Relaxed structures from a DFT study of Mn on Ru's site at the coherent twin boundary on (10-11) in Ru (P63/mmc)

They can include metastable forms and reference structures, such as a clean host or a free molecule. Learned potentials proposed many of the starting structures, and made any amorphous part.

A guest at one site (MnRu251, net moment 1.9 μB), relaxed in r2SCAN:
252
Lattice="0 -9.7272 0 9.465 4.8636 0 0 0 37.0777" pbc="T T T"
Ru 0.001 -4.652 0.804
Ru 5.407 -4.652 0.804
Ru 2.704 -4.636 0.814
Ru 8.112 -4.648 0.804
Ru 1.356 0.209 0.798
Ru 4.053 0.209 0.798
Ru 6.761 0.215 0.804
Mn 2.704 -7.265 1.144
Ru 1.35 -2.403 1.146
Ru 4.059 -2.403 1.146
Ru 6.767 -2.404 1.145
Ru 9.464 -2.401 1.142
Ru 5.41 2.462 1.142
Ru 8.106 2.46 1.145
Ru -0.001 -0.912 2.849
Ru 5.409 -0.912 2.849
Ru 1.357 -5.762 2.855
Ru 4.052 -5.762 2.855
Ru 6.761 -5.771 2.853
Ru 2.704 -0.903 2.851
Ru 8.113 -0.907 2.853
Ru 1.355 -8.393 3.203
Ru 2.704 -3.535 3.194
Ru 5.41 -3.526 3.2
Ru 8.114 -3.529 3.198
Ru 4.054 1.335 3.203
Ru 6.759 1.335 3.198
Ru 9.464 1.338 3.2
Ru -0.001 -6.906 4.92
Ru 2.704 -6.907 4.916
Ru 5.409 -6.906 4.92
Ru 1.353 -2.042 4.92
Ru 4.056 -2.042 4.92
Ru 6.76 -2.041 4.92
Ru 8.113 2.823 4.92
Ru 0.003 -9.519 5.234
Ru 1.351 -4.657 5.243
Ru 4.057 -4.657 5.243
Ru 6.76 -4.66 5.24
Ru 2.704 0.199 5.237
Ru 5.405 0.208 5.234
Ru 8.113 0.204 5.24
Ru 1.352 -8.031 6.94
Ru 0 -3.17 6.939
Ru 2.704 -3.174 6.937
Ru 5.409 -3.17 6.939
Ru 8.113 -3.169 6.938
Ru 4.056 1.696 6.94
Ru 6.761 1.694 6.938
Ru 2.704 -5.754 7.326
Ru -0.001 -5.747 7.33
Ru 5.409 -5.747 7.33
Ru 1.352 -0.881 7.332
Ru 4.057 -0.881 7.332
Ru 6.76 -0.883 7.33
Ru 8.113 3.981 7.33
Ru 0.001 -9.182 9.216
Ru 1.352 -6.942 9.217
Ru 4.056 -6.942 9.217
Ru 1.352 -4.318 9.217
Ru 4.057 -4.318 9.217
Ru 6.761 -4.318 9.216
Ru 0 -2.078 9.216
Ru 2.704 -2.079 9.215
Ru 5.409 -2.078 9.216
Ru 8.113 -2.079 9.216
Ru 2.704 0.544 9.215
Ru 5.408 0.545 9.216
Ru 8.113 0.545 9.216
Ru 6.761 2.785 9.216
Ru 0 -5.748 11.103
Ru 2.704 -5.748 11.102
Ru 5.409 -5.748 11.103
Ru 1.352 -0.885 11.103
Ru 4.056 -0.885 11.103
Ru 6.761 -0.885 11.103
Ru 8.113 3.979 11.103
Ru 1.352 -8.034 11.494
Ru 0 -3.17 11.493
Ru 2.704 -3.17 11.493
Ru 5.408 -3.17 11.493
Ru 8.113 -3.17 11.493
Ru 4.057 1.693 11.494
Ru 6.761 1.693 11.493
Ru 0 -9.524 13.193
Ru 1.352 -4.661 13.193
Ru 4.056 -4.661 13.193
Ru 6.761 -4.661 13.193
Ru 2.704 0.203 13.192
Ru 5.409 0.203 13.193
Ru 8.113 0.203 13.193
Ru 0 -6.907 13.513
Ru 2.704 -6.907 13.513
Ru 5.408 -6.907 13.513
Ru 1.352 -2.043 13.513
Ru 4.057 -2.043 13.513
Ru 6.761 -2.043 13.513
Ru 8.113 2.82 13.513
Ru 1.352 -8.393 15.235
Ru 0 -3.529 15.234
Ru 2.704 -3.529 15.234
Ru 5.408 -3.529 15.234
Ru 8.113 -3.529 15.234
Ru 4.056 1.334 15.235
Ru 6.761 1.334 15.234
Ru 1.352 -5.771 15.581
Ru 4.057 -5.771 15.581
Ru 6.761 -5.771 15.581
Ru 0 -0.908 15.581
Ru 2.704 -0.908 15.581
Ru 5.408 -0.908 15.581
Ru 8.113 -0.908 15.581
Ru 0 -7.266 17.288
Ru 2.704 -7.266 17.288
Ru 1.352 -2.403 17.288
Ru 4.056 -2.403 17.288
Ru 6.761 -2.403 17.288
Ru 5.409 2.461 17.288
Ru 8.113 2.461 17.288
Ru 0 -4.647 17.629
Ru 2.704 -4.647 17.629
Ru 5.409 -4.647 17.629
Ru 8.113 -4.647 17.629
Ru 1.352 0.216 17.629
Ru 4.056 0.216 17.629
Ru 6.761 0.216 17.629
Ru 1.352 -6.138 19.343
Ru 4.056 -6.138 19.343
Ru 6.761 -6.138 19.343
Ru 0 -1.274 19.343
Ru 2.704 -1.274 19.343
Ru 5.408 -1.274 19.343
Ru 8.113 -1.274 19.343
Ru 0 -8.382 19.684
Ru 1.352 -3.519 19.684
Ru 4.056 -3.519 19.684
Ru 6.761 -3.519 19.684
Ru 2.704 1.345 19.684
Ru 5.409 1.345 19.684
Ru 8.113 1.345 19.684
Ru 0 -5.014 21.391
Ru 2.704 -5.013 21.391
Ru 5.409 -5.014 21.391
Ru 8.113 -5.014 21.391
Ru 1.352 -0.15 21.391
Ru 4.056 -0.15 21.391
Ru 6.761 -0.15 21.391
Ru 1.352 -7.256 21.738
Ru 4.056 -7.256 21.738
Ru 0 -2.392 21.738
Ru 2.704 -2.392 21.738
Ru 5.409 -2.392 21.738
Ru 8.113 -2.392 21.738
Ru 6.761 2.471 21.738
Ru 0 -8.742 23.459
Ru 1.352 -3.878 23.459
Ru 4.056 -3.878 23.459
Ru 6.761 -3.878 23.459
Ru 2.704 0.985 23.459
Ru 5.408 0.985 23.459
Ru 8.113 0.985 23.459
Ru 0 -6.125 23.779
Ru 2.704 -6.125 23.779
Ru 5.409 -6.125 23.779
Ru 1.352 -1.261 23.779
Ru 4.056 -1.261 23.779
Ru 6.761 -1.261 23.779
Ru 8.113 3.603 23.779
Ru 1.352 -7.615 25.479
Ru 4.056 -7.615 25.479
Ru 0 -2.751 25.479
Ru 2.704 -2.751 25.479
Ru 5.409 -2.751 25.479
Ru 8.113 -2.751 25.479
Ru 6.761 2.112 25.479
Ru 1.352 -5.036 25.869
Ru 4.056 -5.036 25.869
Ru 6.761 -5.037 25.869
Ru 0 -0.173 25.87
Ru 2.704 -0.173 25.869
Ru 5.408 -0.173 25.87
Ru 8.113 -0.173 25.869
Ru 1.352 -8.707 27.756
Ru 0 -6.467 27.757
Ru 2.704 -6.466 27.756
Ru 5.409 -6.467 27.757
Ru 0 -3.843 27.756
Ru 2.704 -3.843 27.756
Ru 5.408 -3.843 27.756
Ru 8.112 -3.843 27.756
Ru 1.352 -1.603 27.756
Ru 4.056 -1.603 27.756
Ru 6.761 -1.603 27.755
Ru 4.057 1.021 27.756
Ru 6.761 1.021 27.756
Ru 8.113 3.261 27.755
Ru 1.352 -5.037 29.642
Ru 4.057 -5.037 29.642
Ru 6.761 -5.037 29.643
Ru 0 -0.173 29.643
Ru 2.704 -0.174 29.642
Ru 5.408 -0.173 29.643
Ru 8.113 -0.174 29.643
Ru 1.352 -7.616 30.033
Ru 4.057 -7.616 30.033
Ru 0 -2.752 30.034
Ru 2.704 -2.752 30.033
Ru 5.408 -2.752 30.034
Ru 8.113 -2.751 30.033
Ru 6.761 2.113 30.033
Ru 0 -6.125 31.734
Ru 2.704 -6.127 31.732
Ru 5.409 -6.125 31.734
Ru 1.352 -1.262 31.731
Ru 4.057 -1.262 31.731
Ru 6.761 -1.262 31.733
Ru 8.112 3.601 31.733
Ru 1.352 -3.88 32.052
Ru 4.056 -3.88 32.052
Ru 6.759 -3.879 32.054
Ru 9.464 -3.88 32.053
Ru 2.704 0.988 32.054
Ru 5.41 0.984 32.053
Ru 8.114 0.985 32.054
Ru 1.353 -7.259 33.772
Ru 4.056 -7.259 33.772
Ru 0 -2.391 33.777
Ru 2.704 -2.392 33.774
Ru 5.408 -2.391 33.777
Ru 8.112 -2.393 33.774
Ru 6.761 2.471 33.774
Ru 0.005 -5.018 34.125
Ru 2.704 -5.009 34.124
Ru 5.404 -5.018 34.125
Ru 8.114 -5.012 34.12
Ru 1.35 -0.154 34.118
Ru 4.059 -0.154 34.118
Ru 6.76 -0.149 34.12
Ru 0.003 -8.381 35.831
Ru 1.352 -3.519 35.827
Ru 4.056 -3.519 35.827
Ru 6.762 -3.52 35.827
Ru 2.704 1.335 35.827
Ru 5.406 1.346 35.831
Ru 8.112 1.344 35.827
Ru 1.349 -6.139 36.167
Ru 4.06 -6.139 36.167
Ru 6.76 -6.139 36.168
Ru 0 -1.277 36.166
Ru 2.704 -1.266 36.173
Ru 5.409 -1.277 36.166
Ru 8.114 -1.275 36.168

A guest at one site (MnRu251, net moment 2 μB), relaxed in r2SCAN:
252
Lattice="0 -9.7272 0 9.465 4.8636 0 0 0 37.0777" pbc="T T T"
Ru 0 -4.648 0.806
Ru 2.704 -4.648 0.806
Ru 5.408 -4.648 0.807
Ru 8.113 -4.647 0.807
Ru 1.352 0.217 0.807
Ru 4.056 0.216 0.807
Ru 6.761 0.216 0.807
Ru 0 -7.267 1.147
Ru 2.704 -7.267 1.147
Ru 1.352 -2.403 1.148
Ru 4.056 -2.403 1.149
Ru 6.761 -2.403 1.148
Ru 5.408 2.461 1.148
Ru 8.113 2.46 1.149
Ru 1.352 -5.774 2.854
Ru 4.056 -5.773 2.858
Ru 6.76 -5.772 2.856
Ru 0 -0.908 2.855
Ru 2.704 -0.908 2.855
Ru 5.409 -0.909 2.856
Ru 8.114 -0.909 2.858
Ru 1.352 -8.392 3.204
Ru 0 -3.53 3.201
Ru 2.704 -3.53 3.201
Ru 5.408 -3.529 3.202
Ru 8.113 -3.531 3.203
Ru 4.057 1.332 3.203
Ru 6.761 1.334 3.202
Ru 0.002 -6.909 4.925
Ru 2.702 -6.909 4.925
Ru 5.408 -6.91 4.923
Ru 1.352 -2.044 4.923
Ru 4.056 -2.041 4.922
Ru 6.761 -2.046 4.923
Ru 8.114 2.822 4.922
Ru 0 -9.525 5.244
Ru 1.352 -4.658 5.247
Ru 4.05 -4.664 5.249
Ru 6.761 -4.661 5.243
Ru 2.705 0.202 5.244
Ru 5.408 0.203 5.243
Ru 8.119 0.2 5.249
Ru 0.001 -3.168 6.943
Ru 2.703 -3.168 6.943
Ru 5.41 -3.174 6.943
Ru 8.117 -3.168 6.943
Ru 4.052 1.696 6.943
Ru 6.759 1.69 6.943
Ru 1.352 -8.04 6.965
Ru 5.409 -5.752 7.333
Ru 2.712 -5.746 7.324
Ru 1.352 -0.877 7.344
Ru 4.059 -0.89 7.325
Ru 6.761 -0.888 7.333
Ru 9.457 -0.882 7.324
Ru 8.111 3.973 7.325
Ru 0.02 -9.186 9.217
Mn 1.352 -6.929 9.217
Ru 4.044 -6.945 9.217
Ru 1.352 -4.308 9.217
Ru 4.056 -4.326 9.217
Ru 6.761 -4.319 9.217
Ru 2.712 -2.083 9.217
Ru 5.409 -2.077 9.217
Ru 8.126 -2.081 9.217
Ru 2.684 0.541 9.217
Ru 5.408 0.545 9.217
Ru 8.113 0.538 9.217
Ru 6.76 2.786 9.217
Ru 9.458 2.781 9.217
Ru 5.409 -5.752 11.1
Ru 2.712 -5.746 11.11
Ru 1.352 -0.877 11.09
Ru 4.059 -0.89 11.109
Ru 6.761 -0.888 11.1
Ru 9.457 -0.882 11.11
Ru 8.111 3.973 11.109
Ru 1.352 -8.04 11.469
Ru 0.001 -3.168 11.491
Ru 2.703 -3.168 11.491
Ru 5.41 -3.174 11.49
Ru 8.117 -3.168 11.491
Ru 4.052 1.696 11.491
Ru 6.759 1.69 11.49
Ru 0 -9.525 13.189
Ru 1.352 -4.658 13.187
Ru 4.05 -4.664 13.184
Ru 6.761 -4.661 13.191
Ru 2.705 0.202 13.189
Ru 5.408 0.203 13.191
Ru 8.119 0.2 13.184
Ru 0.002 -6.909 13.509
Ru 2.702 -6.909 13.509
Ru 5.408 -6.91 13.511
Ru 1.352 -2.044 13.511
Ru 4.056 -2.041 13.512
Ru 6.761 -2.046 13.511
Ru 8.114 2.822 13.512
Ru 1.352 -8.392 15.229
Ru 0 -3.53 15.233
Ru 2.704 -3.53 15.233
Ru 5.408 -3.529 15.232
Ru 8.113 -3.531 15.23
Ru 4.057 1.332 15.23
Ru 6.761 1.334 15.232
Ru 1.352 -5.774 15.579
Ru 4.056 -5.773 15.576
Ru 6.76 -5.772 15.578
Ru 0 -0.908 15.579
Ru 2.704 -0.908 15.579
Ru 5.409 -0.909 15.578
Ru 8.114 -0.909 15.576
Ru 0 -7.267 17.286
Ru 2.704 -7.267 17.286
Ru 1.352 -2.403 17.285
Ru 4.056 -2.403 17.284
Ru 6.761 -2.403 17.286
Ru 5.408 2.461 17.286
Ru 8.113 2.46 17.284
Ru 0 -4.648 17.627
Ru 2.704 -4.648 17.627
Ru 5.408 -4.648 17.627
Ru 8.113 -4.647 17.626
Ru 1.352 0.217 17.626
Ru 4.056 0.216 17.626
Ru 6.761 0.216 17.627
Ru 1.352 -6.138 19.341
Ru 4.057 -6.138 19.34
Ru 6.761 -6.137 19.341
Ru 0 -1.274 19.341
Ru 2.704 -1.274 19.341
Ru 5.409 -1.274 19.341
Ru 8.112 -1.274 19.34
Ru 0 -8.382 19.682
Ru 1.352 -3.519 19.681
Ru 4.056 -3.519 19.681
Ru 6.761 -3.518 19.682
Ru 2.705 1.345 19.682
Ru 5.409 1.345 19.682
Ru 8.113 1.345 19.681
Ru 0 -5.013 21.39
Ru 2.704 -5.013 21.39
Ru 5.408 -5.013 21.39
Ru 8.113 -5.013 21.389
Ru 1.352 -0.15 21.389
Ru 4.057 -0.15 21.389
Ru 6.761 -0.15 21.39
Ru 1.352 -7.255 21.736
Ru 4.056 -7.255 21.736
Ru 0 -2.392 21.736
Ru 2.704 -2.392 21.736
Ru 5.409 -2.392 21.736
Ru 8.113 -2.392 21.736
Ru 6.761 2.472 21.736
Ru 0 -8.741 23.458
Ru 1.352 -3.878 23.457
Ru 4.056 -3.878 23.457
Ru 6.761 -3.878 23.457
Ru 2.704 0.986 23.458
Ru 5.409 0.986 23.457
Ru 8.113 0.986 23.457
Ru 0 -6.124 23.778
Ru 2.704 -6.124 23.778
Ru 5.409 -6.124 23.778
Ru 1.352 -1.26 23.778
Ru 4.056 -1.26 23.778
Ru 6.761 -1.26 23.778
Ru 8.113 3.603 23.778
Ru 1.352 -7.614 25.478
Ru 4.056 -7.614 25.478
Ru 0 -2.75 25.478
Ru 2.704 -2.75 25.478
Ru 5.409 -2.75 25.478
Ru 8.113 -2.75 25.478
Ru 6.761 2.113 25.478
Ru 1.352 -5.036 25.868
Ru 4.056 -5.036 25.868
Ru 6.761 -5.036 25.868
Ru 0 -0.172 25.869
Ru 2.704 -0.172 25.869
Ru 5.409 -0.172 25.868
Ru 8.113 -0.172 25.868
Ru 1.352 -8.705 27.756
Ru 0 -6.465 27.756
Ru 2.704 -6.465 27.756
Ru 5.408 -6.465 27.756
Ru 0 -3.842 27.756
Ru 2.704 -3.842 27.756
Ru 5.409 -3.841 27.756
Ru 8.113 -3.841 27.756
Ru 1.352 -1.602 27.756
Ru 4.056 -1.601 27.756
Ru 6.761 -1.601 27.756
Ru 4.056 1.022 27.756
Ru 6.761 1.022 27.756
Ru 8.113 3.262 27.756
Ru 1.352 -5.036 29.643
Ru 4.056 -5.036 29.643
Ru 6.761 -5.036 29.643
Ru 0 -0.172 29.642
Ru 2.704 -0.172 29.642
Ru 5.409 -0.172 29.643
Ru 8.113 -0.172 29.643
Ru 1.352 -7.614 30.033
Ru 4.056 -7.614 30.033
Ru 0 -2.75 30.033
Ru 2.704 -2.75 30.033
Ru 5.409 -2.75 30.033
Ru 8.113 -2.75 30.033
Ru 6.761 2.113 30.033
Ru 0 -6.124 31.733
Ru 2.704 -6.124 31.733
Ru 5.409 -6.124 31.733
Ru 1.352 -1.26 31.733
Ru 4.056 -1.26 31.733
Ru 6.761 -1.26 31.733
Ru 8.113 3.603 31.733
Ru 0 -8.741 32.054
Ru 1.352 -3.878 32.054
Ru 4.056 -3.878 32.054
Ru 6.761 -3.878 32.054
Ru 2.704 0.986 32.054
Ru 5.409 0.986 32.054
Ru 8.113 0.986 32.054
Ru 1.352 -7.255 33.775
Ru 4.056 -7.255 33.776
Ru 0 -2.392 33.775
Ru 2.704 -2.392 33.775
Ru 5.409 -2.392 33.775
Ru 8.113 -2.392 33.776
Ru 6.761 2.472 33.775
Ru 0 -5.013 34.121
Ru 2.704 -5.013 34.121
Ru 5.408 -5.013 34.122
Ru 8.113 -5.013 34.122
Ru 1.352 -0.15 34.122
Ru 4.057 -0.15 34.122
Ru 6.761 -0.15 34.122
Ru 0 -8.382 35.829
Ru 1.352 -3.519 35.83
Ru 4.056 -3.519 35.83
Ru 6.761 -3.518 35.829
Ru 2.705 1.345 35.829
Ru 5.409 1.345 35.829
Ru 8.113 1.345 35.83
Ru 1.352 -6.138 36.17
Ru 4.057 -6.138 36.171
Ru 6.761 -6.137 36.17
Ru 0 -1.274 36.17
Ru 2.704 -1.274 36.17
Ru 5.409 -1.274 36.17
Ru 8.112 -1.274 36.171

A guest at one site (MnRu251, net moment 2 μB), relaxed in r2SCAN:
252
Lattice="0 -9.7272 0 9.465 4.8636 0 0 0 37.0777" pbc="T T T"
Ru 0 -4.648 0.803
Ru 2.704 -4.647 0.803
Ru 5.408 -4.648 0.803
Ru 8.113 -4.647 0.802
Ru 1.352 0.216 0.802
Ru 4.057 0.216 0.802
Ru 6.761 0.216 0.802
Ru 0 -7.266 1.143
Ru 2.704 -7.265 1.144
Ru 1.352 -2.404 1.143
Ru 4.056 -2.404 1.143
Ru 6.761 -2.403 1.143
Ru 5.409 2.461 1.143
Ru 8.112 2.46 1.143
Ru 1.351 -5.774 2.848
Ru 4.058 -5.774 2.848
Ru 0 -0.91 2.85
Ru 5.409 -0.91 2.85
Ru 6.761 -5.773 2.851
Ru 2.704 -0.904 2.852
Ru 8.113 -0.909 2.851
Ru 1.351 -8.395 3.195
Ru 0 -3.531 3.196
Ru 2.704 -3.526 3.2
Ru 5.409 -3.531 3.196
Ru 8.113 -3.53 3.198
Ru 4.057 1.332 3.195
Ru 6.76 1.334 3.198
Ru 0.003 -6.91 4.924
Ru 2.704 -6.903 4.917
Ru 5.406 -6.91 4.924
Ru 1.35 -2.045 4.912
Ru 4.059 -2.045 4.912
Ru 6.759 -2.045 4.916
Ru 8.114 2.819 4.916
Ru 1.352 -4.66 5.237
Ru 4.056 -4.66 5.237
Ru 6.761 -4.661 5.24
Ru 9.462 -4.661 5.235
Ru 2.704 0.204 5.24
Ru 5.412 0.202 5.235
Ru 8.113 0.203 5.24
Ru 1.35 -8.032 6.931
Ru 0.001 -3.173 6.941
Ru 2.704 -3.165 6.94
Ru 5.408 -3.173 6.941
Ru 8.115 -3.17 6.943
Ru 4.059 1.695 6.931
Ru 6.758 1.693 6.943
Ru 2.704 -5.752 7.327
Ru 0 -5.745 7.332
Ru 5.409 -5.745 7.332
Ru 1.352 -0.902 7.311
Ru 4.057 -0.902 7.311
Ru 6.76 -0.884 7.327
Ru 8.113 3.979 7.327
Ru 1.365 -6.94 9.217
Ru 4.044 -6.94 9.217
Ru 1.35 -4.313 9.217
Ru 4.058 -4.313 9.217
Ru 6.768 -4.312 9.217
Ru 9.456 -4.315 9.217
Ru 0.002 -2.07 9.217
Ru 2.704 -2.069 9.217
Ru 5.407 -2.07 9.217
Ru 8.113 -2.072 9.217
Mn 2.704 0.542 9.217
Ru 5.418 0.549 9.217
Ru 8.106 0.552 9.217
Ru 6.761 2.792 9.217
Ru 2.704 -5.752 11.107
Ru 0 -5.745 11.101
Ru 5.409 -5.745 11.101
Ru 1.352 -0.902 11.122
Ru 4.057 -0.902 11.122
Ru 6.76 -0.884 11.106
Ru 8.113 3.979 11.106
Ru 1.35 -8.032 11.502
Ru 0.001 -3.173 11.493
Ru 2.704 -3.165 11.494
Ru 5.408 -3.173 11.493
Ru 8.115 -3.17 11.49
Ru 4.059 1.695 11.502
Ru 6.758 1.693 11.49
Ru 1.352 -4.66 13.196
Ru 4.056 -4.66 13.196
Ru 6.761 -4.661 13.194
Ru 9.462 -4.661 13.198
Ru 2.704 0.204 13.193
Ru 5.412 0.202 13.198
Ru 8.113 0.203 13.194
Ru 0.003 -6.91 13.51
Ru 2.704 -6.903 13.516
Ru 5.406 -6.91 13.51
Ru 1.35 -2.045 13.521
Ru 4.059 -2.045 13.521
Ru 6.759 -2.045 13.517
Ru 8.114 2.819 13.517
Ru 1.351 -8.395 15.238
Ru 0 -3.531 15.238
Ru 2.704 -3.526 15.233
Ru 5.409 -3.531 15.238
Ru 8.113 -3.53 15.236
Ru 4.057 1.332 15.238
Ru 6.76 1.334 15.236
Ru 1.351 -5.774 15.585
Ru 4.058 -5.774 15.585
Ru 6.761 -5.773 15.582
Ru 0 -0.91 15.584
Ru 2.704 -0.904 15.581
Ru 5.409 -0.91 15.584
Ru 8.113 -0.909 15.582
Ru 0 -7.266 17.29
Ru 2.704 -7.265 17.289
Ru 1.352 -2.404 17.29
Ru 4.056 -2.404 17.29
Ru 6.761 -2.403 17.29
Ru 5.409 2.461 17.29
Ru 8.112 2.46 17.29
Ru 0 -4.648 17.631
Ru 2.704 -4.647 17.63
Ru 5.408 -4.648 17.631
Ru 8.113 -4.647 17.632
Ru 1.352 0.216 17.632
Ru 4.057 0.216 17.632
Ru 6.761 0.216 17.632
Ru 1.352 -6.138 19.344
Ru 4.057 -6.138 19.344
Ru 6.761 -6.138 19.345
Ru 0 -1.275 19.345
Ru 2.704 -1.274 19.344
Ru 5.408 -1.275 19.345
Ru 8.113 -1.274 19.345
Ru 0 -8.382 19.685
Ru 1.352 -3.519 19.686
Ru 4.056 -3.519 19.686
Ru 6.761 -3.519 19.686
Ru 2.704 1.345 19.685
Ru 5.409 1.345 19.685
Ru 8.113 1.345 19.686
Ru 0 -5.014 21.392
Ru 2.704 -5.013 21.392
Ru 5.408 -5.014 21.392
Ru 8.113 -5.014 21.392
Ru 1.352 -0.15 21.392
Ru 4.057 -0.15 21.392
Ru 6.761 -0.15 21.392
Ru 1.353 -7.256 21.739
Ru 4.056 -7.256 21.739
Ru 0 -2.392 21.738
Ru 2.704 -2.392 21.738
Ru 5.409 -2.392 21.738
Ru 8.113 -2.392 21.739
Ru 6.761 2.471 21.739
Ru 0 -8.742 23.459
Ru 1.352 -3.878 23.459
Ru 4.056 -3.878 23.459
Ru 6.761 -3.878 23.459
Ru 2.704 0.986 23.46
Ru 5.408 0.986 23.459
Ru 8.113 0.986 23.459
Ru 0 -6.124 23.78
Ru 2.704 -6.125 23.78
Ru 5.409 -6.124 23.78
Ru 1.352 -1.261 23.78
Ru 4.056 -1.261 23.78
Ru 6.761 -1.261 23.78
Ru 8.113 3.603 23.78
Ru 1.352 -7.614 25.479
Ru 4.057 -7.614 25.479
Ru 0 -2.751 25.479
Ru 2.704 -2.751 25.479
Ru 5.408 -2.751 25.479
Ru 8.113 -2.751 25.479
Ru 6.761 2.113 25.479
Ru 1.352 -5.036 25.869
Ru 4.056 -5.036 25.869
Ru 6.761 -5.036 25.869
Ru 0 -0.173 25.869
Ru 2.704 -0.173 25.869
Ru 5.409 -0.173 25.869
Ru 8.113 -0.173 25.869
Ru 1.352 -8.706 27.756
Ru 0 -6.466 27.756
Ru 2.704 -6.466 27.756
Ru 5.408 -6.466 27.756
Ru 0 -3.842 27.756
Ru 2.704 -3.842 27.756
Ru 5.409 -3.842 27.756
Ru 8.113 -3.842 27.756
Ru 1.352 -1.602 27.756
Ru 4.056 -1.602 27.756
Ru 6.761 -1.602 27.756
Ru 4.056 1.021 27.756
Ru 6.76 1.021 27.756
Ru 8.112 3.261 27.756
Ru 1.352 -5.036 29.642
Ru 4.056 -5.036 29.642
Ru 6.761 -5.036 29.642
Ru 0 -0.173 29.642
Ru 2.704 -0.173 29.642
Ru 5.409 -0.173 29.642
Ru 8.113 -0.173 29.642
Ru 1.352 -7.614 30.032
Ru 4.057 -7.614 30.032
Ru 0 -2.751 30.032
Ru 2.704 -2.751 30.032
Ru 5.408 -2.751 30.032
Ru 8.113 -2.751 30.032
Ru 6.761 2.113 30.032
Ru 0 -6.124 31.731
Ru 2.704 -6.125 31.731
Ru 5.409 -6.124 31.731
Ru 1.352 -1.261 31.731
Ru 4.056 -1.261 31.731
Ru 6.761 -1.261 31.731
Ru 8.113 3.603 31.731
Ru 0 -8.742 32.052
Ru 1.352 -3.878 32.052
Ru 4.056 -3.878 32.052
Ru 6.761 -3.878 32.052
Ru 2.704 0.986 32.051
Ru 5.408 0.986 32.052
Ru 8.113 0.986 32.052
Ru 1.353 -7.256 33.772
Ru 4.056 -7.256 33.772
Ru 0 -2.392 33.773
Ru 2.704 -2.392 33.773
Ru 5.409 -2.392 33.773
Ru 8.113 -2.392 33.772
Ru 6.761 2.471 33.772
Ru 0 -5.014 34.119
Ru 2.704 -5.013 34.119
Ru 5.408 -5.014 34.119
Ru 8.113 -5.014 34.119
Ru 1.352 -0.15 34.119
Ru 4.057 -0.15 34.119
Ru 6.761 -0.15 34.119
Ru 0 -8.382 35.826
Ru 1.352 -3.519 35.825
Ru 4.056 -3.519 35.825
Ru 6.761 -3.519 35.825
Ru 2.704 1.345 35.826
Ru 5.409 1.345 35.826
Ru 8.113 1.345 35.825
Ru 1.352 -6.138 36.167
Ru 4.057 -6.138 36.167
Ru 6.761 -6.138 36.166
Ru 0 -1.275 36.167
Ru 2.704 -1.274 36.167
Ru 5.408 -1.275 36.167
Ru 8.113 -1.274 36.166
